Relaxed structures from a DFT study of SiMe2(NMe2)2 adsorbed on bare α-Al2O3(0001)

They can include metastable forms and reference structures, such as a clean host or a free molecule. Learned potentials proposed many of the starting structures, and made any amorphous part.

A slab (Al56C6H18N2O84Si), relaxed in r2SCAN+rVV10 with the first 35 atoms held:
167
Lattice="12.5758 0 0 -6.2879 10.891 0 0 0 28" pbc="T T F"
Al 0.001 0 5
Al 8.085 1.556 5
Al 3.594 3.112 5
Al -0.897 4.668 5
Al 7.187 6.224 5
Al 2.696 7.78 5
Al -1.796 9.335 5
O 11.002 0.59 5.137
O 1.299 1.069 5.137
O 3.871 1.453 5.137
O 6.511 2.146 5.137
O 9.383 2.625 5.137
O -0.621 3.009 5.137
O 2.019 3.702 5.137
O 4.892 4.181 5.137
O 7.464 4.565 5.137
O -2.472 5.258 5.137
O 0.401 5.737 5.137
O 2.972 6.121 5.137
O 5.612 6.814 5.137
O -4.091 7.293 5.137
O -1.519 7.677 5.137
O 1.121 8.369 5.137
O 3.994 8.848 5.137
O 6.565 9.233 5.137
O -3.37 9.925 5.137
O -0.498 10.404 5.137
O 2.074 10.789 5.137
Al 5.391 1.038 6.002
Al 0.899 2.594 6.002
Al 8.984 4.149 6.002
Al 4.492 5.705 6.002
Al 0.001 7.261 6.002
Al -4.49 8.817 6.002
Al 3.594 10.373 6.002
Al 2.693 0.516 6.288
Al 10.778 2.075 6.289
Al 6.293 3.628 6.283
Al 1.795 5.185 6.284
Al -2.695 6.743 6.28
Al 5.394 8.301 6.282
Al 0.901 9.858 6.284
O 4.284 0.073 7.276
O 6.795 0.569 7.287
O 9.594 0.929 7.282
O -0.215 1.612 7.299
O 2.296 2.112 7.291
O 5.098 2.5 7.296
O 7.869 3.169 7.279
O 10.389 3.666 7.282
O 0.608 4.046 7.292
O 3.374 4.724 7.286
O 5.887 5.23 7.268
O 8.703 5.596 7.26
O -1.099 6.286 7.274
O 1.414 6.784 7.293
O 4.196 7.156 7.28
O 6.963 7.84 7.271
O -3.081 8.343 7.275
O -0.281 8.718 7.279
O 2.474 9.396 7.287
O 4.988 9.896 7.282
O -4.782 10.271 7.285
Al 7.204 6.218 8.149
Al 8.094 1.56 8.19
Al 3.578 3.106 8.197
Al -0.907 4.668 8.183
Al 2.705 7.79 8.195
Al -1.795 9.349 8.168
Al 6.279 10.877 8.199
Al 4.495 5.701 8.529
Al 0.01 7.259 8.546
Al 5.395 1.052 8.582
Al 0.886 2.577 8.591
Al 8.984 4.143 8.609
Al -4.492 8.824 8.607
Al 3.592 10.381 8.582
O 7.462 4.779 9.431
O -2.282 5.151 9.447
O 8.291 7.183 9.412
O -3.172 9.827 9.448
O 8.382 0.105 9.496
O 11.158 0.468 9.514
O 1.114 0.965 9.521
O 3.891 1.662 9.503
O 6.684 2.044 9.5
O 9.198 2.516 9.471
O -0.613 3.211 9.506
O 2.172 3.566 9.494
O 4.698 4.127 9.513
O 0.219 5.668 9.506
O 3.026 6.3 9.515
O 5.746 6.689 9.476
O -1.471 7.875 9.47
O 1.282 8.237 9.502
O 3.798 8.764 9.484
O 6.558 9.448 9.464
O -0.674 10.334 9.483
Al -2.717 6.745 10.43
Al 2.684 0.465 10.518
Al 10.761 2.089 10.513
Al 6.33 3.645 10.495
Al 1.781 5.166 10.514
Al 5.405 8.306 10.487
Al 0.903 9.881 10.493
Al 7.195 6.229 10.704
Al -1.806 9.341 10.742
Al 8.102 1.612 10.789
Al 3.587 3.083 10.791
Al -0.95 4.661 10.777
Al 2.705 7.785 10.798
Al -6.257 10.851 10.804
Al 4.476 5.688 11.337
Al 0 7.269 11.46
O -2.921 8.223 11.528
O 6.985 0.474 11.636
O 2.465 1.968 11.648
O 5.126 2.702 11.636
O 7.723 3.138 11.646
O 10.488 3.589 11.643
O 0.586 4.245 11.638
O 3.18 4.616 11.616
O 6.069 5.125 11.568
O 8.699 5.846 11.561
O -1.315 6.207 11.61
O 1.573 6.665 11.615
O 4.232 7.353 11.608
O 6.792 7.742 11.566
O -0.279 8.935 11.603
O 2.295 9.314 11.63
O -2.189 10.85 11.645
Al 5.398 1.038 11.682
O 9.603 1.157 11.66
O -0.403 1.506 11.651
Al 0.893 2.586 11.692
O 5.169 9.771 11.655
O -4.747 10.36 11.665
Al 3.597 10.385 11.668
Al 8.957 4.247 12.116
Al -4.463 8.689 12.087
H 5.755 6.723 13.609
H -1.745 5.732 13.76
H -2.131 7.866 13.916
H 5.925 5.028 14.006
N -4.24 8.043 14.018
N 8.943 4.813 14.066
H -2.711 9.513 14.055
H -1.67 4.026 14.157
H 6.332 8.709 14.332
H 8.936 2.729 14.401
C -2.18 4.961 14.394
C 6.153 6.034 14.356
C -2.87 8.491 14.409
H -5.016 9.978 14.368
H 7.36 3.491 14.612
Si 7.963 6.313 14.594
C 7.337 8.952 14.675
C 8.426 3.613 14.794
H 5.644 6.207 15.308
H -2.038 5.187 15.453
H -2.744 8.468 15.495
H 7.386 8.904 15.765
H 8.623 3.676 15.867
C 8.332 6.392 16.434
H -3.198 6.544 16.697
H 8.003 5.466 16.91
H 7.757 7.193 16.9

A slab (Al56C6H18N2O84Si), relaxed in r2SCAN+rVV10 with the first 35 atoms held:
167
Lattice="12.5758 0 0 -6.2879 10.891 0 0 0 28" pbc="T T F"
Al 0.001 0 5
Al 8.085 1.556 5
Al 3.594 3.112 5
Al -0.897 4.668 5
Al 7.187 6.224 5
Al 2.696 7.78 5
Al -1.796 9.335 5
O 11.002 0.59 5.137
O 1.299 1.069 5.137
O 3.871 1.453 5.137
O 6.511 2.146 5.137
O 9.383 2.625 5.137
O -0.621 3.009 5.137
O 2.019 3.702 5.137
O 4.892 4.181 5.137
O 7.464 4.565 5.137
O -2.472 5.258 5.137
O 0.401 5.737 5.137
O 2.972 6.121 5.137
O 5.612 6.814 5.137
O -4.091 7.293 5.137
O -1.519 7.677 5.137
O 1.121 8.369 5.137
O 3.994 8.848 5.137
O 6.565 9.233 5.137
O -3.37 9.925 5.137
O -0.498 10.404 5.137
O 2.074 10.789 5.137
Al 5.391 1.038 6.002
Al 0.899 2.594 6.002
Al 8.984 4.149 6.002
Al 4.492 5.705 6.002
Al 0.001 7.261 6.002
Al -4.49 8.817 6.002
Al 3.594 10.373 6.002
Al 2.695 0.521 6.284
Al 10.782 2.075 6.284
Al 6.288 3.631 6.283
Al 1.796 5.184 6.284
Al -2.694 6.742 6.284
Al 5.391 8.299 6.283
Al 0.899 9.854 6.284
O 4.277 0.06 7.284
O 6.792 0.56 7.284
O 9.591 0.934 7.283
O -0.217 1.617 7.277
O 2.302 2.115 7.277
O 5.102 2.491 7.283
O 7.868 3.174 7.284
O 10.379 3.675 7.277
O 0.612 4.048 7.278
O 3.383 4.734 7.276
O 5.896 5.229 7.283
O 8.694 5.603 7.283
O -1.113 6.284 7.284
O 1.404 6.785 7.284
O 4.205 7.159 7.284
O 6.971 7.839 7.283
O -3.087 8.338 7.284
O -0.287 8.713 7.284
O 2.48 9.397 7.284
O 4.997 9.896 7.282
O -4.777 10.262 7.276
Al 0.008 0.003 8.173
Al 8.084 1.558 8.18
Al 3.587 3.116 8.173
Al -0.898 4.66 8.176
Al 7.187 6.224 8.179
Al 2.696 7.78 8.179
Al -1.796 9.334 8.181
Al 5.385 1.039 8.58
Al 0.898 2.592 8.612
Al 8.986 4.149 8.577
Al 4.491 5.704 8.575
Al 0.001 7.255 8.579
Al -4.49 8.818 8.577
Al 3.597 10.376 8.577
O 1.115 0.953 9.449
O 8.38 0.103 9.486
O 11.171 0.475 9.478
O 3.881 1.658 9.48
O 6.68 2.029 9.481
O 9.198 2.537 9.486
O -0.627 3.228 9.451
O 2.21 3.598 9.453
O 4.708 4.097 9.485
O 7.48 4.77 9.483
O -2.307 5.143 9.485
O 0.217 5.644 9.483
O 2.991 6.323 9.489
O 5.78 6.696 9.485
O 8.299 7.205 9.485
O -1.501 7.88 9.485
O 1.292 8.252 9.483
O 3.808 8.762 9.483
O 6.582 9.432 9.483
O -3.201 9.808 9.488
O -0.685 10.316 9.485
Al 2.676 0.541 10.484
Al 10.81 2.081 10.477
Al 6.28 3.628 10.476
Al 1.786 5.156 10.479
Al -2.687 6.734 10.48
Al 5.393 8.308 10.48
Al 0.898 9.854 10.48
Al 0.011 0.03 10.752
Al 8.093 1.557 10.763
Al 3.56 3.103 10.753
Al -0.875 4.643 10.761
Al 7.187 6.223 10.763
Al 2.693 7.774 10.761
Al -1.8 9.341 10.763
O 6.967 0.449 11.623
O 9.615 1.146 11.631
O -0.371 1.554 11.589
O 2.438 2.013 11.611
O 5.098 2.699 11.616
O 7.678 3.077 11.623
O -2.017 3.558 11.627
O 0.634 4.214 11.612
O 3.192 4.631 11.635
O 6.07 5.111 11.623
O 8.707 5.812 11.625
O -1.292 6.174 11.627
O 1.574 6.661 11.623
O 4.215 7.371 11.624
O 6.783 7.746 11.624
O -2.91 8.222 11.625
O -0.278 8.921 11.624
O 2.294 9.3 11.622
O 5.181 9.797 11.624
O -4.768 10.477 11.626
O -2.204 10.864 11.632
Al 5.389 1.04 11.717
Al 8.98 4.149 11.686
Al 4.494 5.708 11.674
Al -0.003 7.258 11.711
Al -4.489 8.813 11.683
Al 3.596 10.372 11.699
Al 0.9 2.591 12.138
H 1.806 5.358 13.623
H 3.903 3.107 13.672
H 11.238 2.297 13.842
H 0.11 0.458 13.889
H 1.85 0.64 14.093
N 0.757 2.463 14.105
H -0.777 3.933 14.183
C 0.882 1.01 14.427
C -0.637 2.883 14.439
C 3.646 2.818 14.693
C 1.686 5.208 14.699
H 3.754 1.734 14.76
H 0.702 5.587 14.98
Si 1.948 3.425 15.121
H 2.433 5.816 15.217
H 4.376 3.271 15.37
H 0.759 0.852 15.503
H -0.832 2.725 15.504
N 1.633 3.138 16.785
H 2.985 1.536 16.947
H 0.227 4.687 16.988
C 2.251 2.072 17.547
C 0.67 3.88 17.571
H 1.508 1.344 17.903
H -0.145 3.235 17.929
H 2.766 2.471 18.431
H 1.146 4.325 18.455

A slab (Al56C6H18N2O84Si), relaxed in r2SCAN+rVV10 with the first 35 atoms held:
167
Lattice="12.5758 0 0 -6.2879 10.891 0 0 0 28" pbc="T T F"
Al 0.001 0 5
Al 8.085 1.556 5
Al 3.594 3.112 5
Al -0.897 4.668 5
Al 7.187 6.224 5
Al 2.696 7.78 5
Al -1.796 9.335 5
O 11.002 0.59 5.137
O 1.299 1.069 5.137
O 3.871 1.453 5.137
O 6.511 2.146 5.137
O 9.383 2.625 5.137
O -0.621 3.009 5.137
O 2.019 3.702 5.137
O 4.892 4.181 5.137
O 7.464 4.565 5.137
O -2.472 5.258 5.137
O 0.401 5.737 5.137
O 2.972 6.121 5.137
O 5.612 6.814 5.137
O -4.091 7.293 5.137
O -1.519 7.677 5.137
O 1.121 8.369 5.137
O 3.994 8.848 5.137
O 6.565 9.233 5.137
O -3.37 9.925 5.137
O -0.498 10.404 5.137
O 2.074 10.789 5.137
Al 5.391 1.038 6.002
Al 0.899 2.594 6.002
Al 8.984 4.149 6.002
Al 4.492 5.705 6.002
Al 0.001 7.261 6.002
Al -4.49 8.817 6.002
Al 3.594 10.373 6.002
Al 2.696 0.523 6.282
Al 10.781 2.076 6.286
Al 6.289 3.629 6.287
Al 1.796 5.187 6.286
Al -2.693 6.739 6.279
Al 5.388 8.299 6.28
Al 0.901 9.857 6.283
O 4.272 0.065 7.288
O 6.792 0.562 7.279
O 9.595 0.937 7.283
O -0.212 1.618 7.28
O 2.301 2.124 7.284
O 5.094 2.487 7.297
O 7.87 3.178 7.277
O 10.381 3.678 7.271
O 0.622 4.05 7.288
O 3.371 4.734 7.29
O 5.888 5.228 7.282
O 8.693 5.602 7.28
O -1.109 6.286 7.278
O 1.409 6.79 7.285
O 4.205 7.16 7.285
O 6.968 7.831 7.282
O -3.086 8.328 7.268
O -0.28 8.708 7.273
O 2.483 9.402 7.283
O 4.998 9.895 7.279
O -4.778 10.26 7.272
Al 0.004 -0.001 8.165
Al 8.082 1.565 8.178
Al 3.584 3.12 8.19
Al -0.898 4.667 8.172
Al 7.184 6.207 8.18
Al 2.699 7.79 8.183
Al -1.782 9.321 8.154
Al 5.393 1.041 8.607
Al 0.892 2.605 8.622
Al 8.989 4.152 8.583
Al 4.485 5.71 8.579
Al 0.014 7.258 8.583
Al -4.503 8.784 8.554
Al 3.598 10.389 8.582
O 1.154 0.967 9.45
O -0.632 3.24 9.438
O -3.189 9.76 9.417
O 8.378 0.115 9.48
O 11.194 0.487 9.469
O 3.819 1.671 9.504
O 6.692 2.045 9.458
O 9.202 2.544 9.484
O 2.201 3.553 9.545
O 4.694 4.099 9.479
O 7.473 4.773 9.478
O -2.302 5.155 9.476
O 0.227 5.653 9.473
O 2.99 6.335 9.496
O 5.777 6.701 9.493
O 8.3 7.196 9.479
O -1.493 7.88 9.48
O 1.297 8.268 9.488
O 3.815 8.776 9.482
O 6.597 9.443 9.476
O -0.682 10.295 9.452
Al 2.718 0.406 10.289
Al 10.815 2.096 10.474
Al 6.274 3.62 10.466
Al 1.787 5.18 10.506
Al -2.685 6.742 10.474
Al 5.401 8.33 10.475
Al 0.897 9.885 10.483
Al -0.872 4.666 10.746
Al -1.77 9.345 10.739
Al 0.032 0.067 10.751
Al 8.079 1.565 10.761
Al 3.56 3.129 10.806
Al 7.194 6.226 10.765
Al 2.693 7.802 10.766
O 4.068 0.02 11.508
O 6.936 0.47 11.607
O 9.619 1.159 11.618
O -0.323 1.587 11.556
O 5.094 2.685 11.563
O 7.681 3.089 11.63
O -2.001 3.572 11.624
O 0.641 4.248 11.581
O 3.209 4.672 11.637
O 6.071 5.117 11.627
O 8.714 5.814 11.624
O -1.293 6.198 11.615
O 1.581 6.692 11.637
O 4.224 7.41 11.625
O 6.796 7.764 11.619
O -2.91 8.255 11.611
O -0.277 8.939 11.643
O 2.304 9.334 11.626
O 5.208 9.827 11.622
O -4.712 10.524 11.565
Al 8.994 4.151 11.737
Al 4.507 5.748 11.666
Al 0.001 7.271 11.744
Al -4.49 8.846 11.703
Al 3.618 10.392 11.737
Al 5.371 1.043 12.002
O 2.488 2.199 12.297
Al 0.654 2.736 12.408
Si 3.113 1.806 13.818
N 4.902 1.231 13.856
H 5.729 3.186 13.96
H -1.699 10.024 13.998
N 0.061 2.918 14.115
H 11.663 1.058 14.155
H 6.885 1.877 14.197
H 0.647 4.932 14.228
H -3.791 10.315 14.151
H 1.108 0.49 14.357
C 5.87 2.214 14.424
H 10.597 2.431 14.434
H 3.491 4.191 14.372
H -1.093 4.674 14.421
H -0.094 10.578 14.47
C -1.16 10.811 14.521
C 2.172 0.383 14.553
C -0.962 2.041 14.63
C -0.097 4.251 14.652
C 3.145 3.306 14.909
H 2.134 3.499 15.257
H 5.758 2.289 15.507
H 2.31 0.364 15.637
H -1.467 10.837 15.57
H -0.874 1.898 15.72
H 0.011 4.272 15.749
H 3.785 3.158 15.781
